Relaxed structures from a DFT study of Ti on W's site in WS2 (P63/mmc); 2H polytype, at the measured lattice

They can include metastable forms, forms that only their symmetry keeps from distorting, and reference structures, such as a clean host or a free molecule. Many lattices were held, and may come from another functional. Learned potentials proposed many of the starting structures, and made any amorphous part.

A supercell with the defect (80 S, 1 Ti and 39 W atoms, charge -2), relaxed in r2SCAN:
120
Lattice="6.306 -10.9223 0 3.153 0 12.323 -11.0355 -8.1917 0" pbc="T T T"
S -3.155 -18.205 1.512
S -4.731 -15.473 1.513
S -1.579 -15.474 1.514
S -6.308 -12.742 1.514
S -3.155 -12.742 1.514
S -0.002 -12.743 1.513
S 3.152 -12.743 1.511
S -7.885 -10.012 1.513
S -4.732 -10.012 1.515
S -1.579 -10.012 1.514
S 1.575 -10.012 1.513
S 4.729 -10.012 1.512
S -6.309 -7.282 1.514
S -3.156 -7.281 1.514
S -0.001 -7.281 1.513
S 3.152 -7.28 1.513
S -4.732 -4.552 1.513
S -1.578 -4.55 1.511
S 1.575 -4.549 1.512
S -0.001 -1.82 1.51
W -4.73 -17.294 3.081
W -1.579 -17.294 3.081
W -6.307 -14.562 3.081
W -3.154 -14.563 3.081
W -0.001 -14.563 3.081
W -7.884 -11.831 3.082
W -4.731 -11.832 3.082
W -1.578 -11.832 3.081
W 1.576 -11.832 3.079
W 4.729 -11.833 3.079
W -9.46 -9.102 3.081
W -6.309 -9.102 3.083
W -3.155 -9.102 3.082
W -0.001 -9.101 3.08
W 3.153 -9.101 3.079
W -4.732 -6.372 3.082
W -1.578 -6.37 3.08
W 1.575 -6.369 3.08
W -3.154 -3.641 3.08
W -0.001 -3.639 3.079
S -3.154 -18.205 4.649
S -4.731 -15.473 4.648
S -1.578 -15.474 4.649
S -3.154 -12.742 4.649
S 0 -12.742 4.648
S 3.153 -12.742 4.647
S -1.577 -10.012 4.648
S 1.576 -10.011 4.647
S 4.729 -10.012 4.647
S -6.308 -7.282 4.65
S -3.154 -7.281 4.648
S -0.001 -7.28 4.647
S 3.152 -7.281 4.648
S -4.73 -4.551 4.648
S -1.577 -4.55 4.647
S 1.575 -4.549 4.649
S -0.001 -1.82 4.648
S -6.308 -12.741 4.65
S -7.885 -10.012 4.651
S -4.732 -10.012 4.65
S -1.572 -17.297 7.681
S -3.152 -14.566 7.678
S 0.005 -14.564 7.677
S 3.161 -14.56 7.676
S -4.728 -11.832 7.681
S -1.574 -11.833 7.677
S 1.578 -11.833 7.675
S 4.729 -11.831 7.674
S -6.296 -9.099 7.682
S -3.143 -9.099 7.674
S 0.006 -9.103 7.674
S 3.155 -9.104 7.675
S 6.305 -9.103 7.674
S -4.719 -6.367 7.674
S -1.567 -6.37 7.676
S 1.581 -6.376 7.673
S 4.731 -6.377 7.673
S 0.008 -3.639 7.68
S 3.157 -3.646 7.681
S 1.577 -0.908 7.682
W -1.573 -15.474 9.242
W 1.587 -15.471 9.242
W -3.15 -12.744 9.242
W 0.004 -12.743 9.242
W 3.155 -12.739 9.242
W -4.712 -10.009 9.242
W -1.569 -10.009 9.242
W 1.579 -10.013 9.242
W 4.729 -10.013 9.242
W 7.878 -10.005 9.242
W -6.292 -7.272 9.242
W -3.142 -7.279 9.242
W 0.008 -7.285 9.242
W 3.155 -7.286 9.242
W 6.302 -7.287 9.242
W 1.578 -4.563 9.242
W 4.736 -4.564 9.242
W -1.569 -4.549 9.242
W -0.007 -1.818 9.242
Ti 3.158 -1.821 9.242
S -1.571 -17.296 10.803
S -3.151 -14.565 10.806
S 0.006 -14.564 10.807
S 3.161 -14.56 10.808
S -4.728 -11.832 10.803
S -1.573 -11.832 10.807
S 1.579 -11.833 10.809
S 4.73 -11.831 10.81
S -6.295 -9.099 10.802
S -3.142 -9.099 10.81
S 0.006 -9.103 10.809
S 3.155 -9.104 10.809
S 6.305 -9.102 10.81
S -4.718 -6.367 10.809
S -1.567 -6.37 10.807
S 1.581 -6.376 10.811
S 4.731 -6.377 10.811
S 0.009 -3.639 10.804
S 3.158 -3.646 10.803
S 1.578 -0.908 10.802
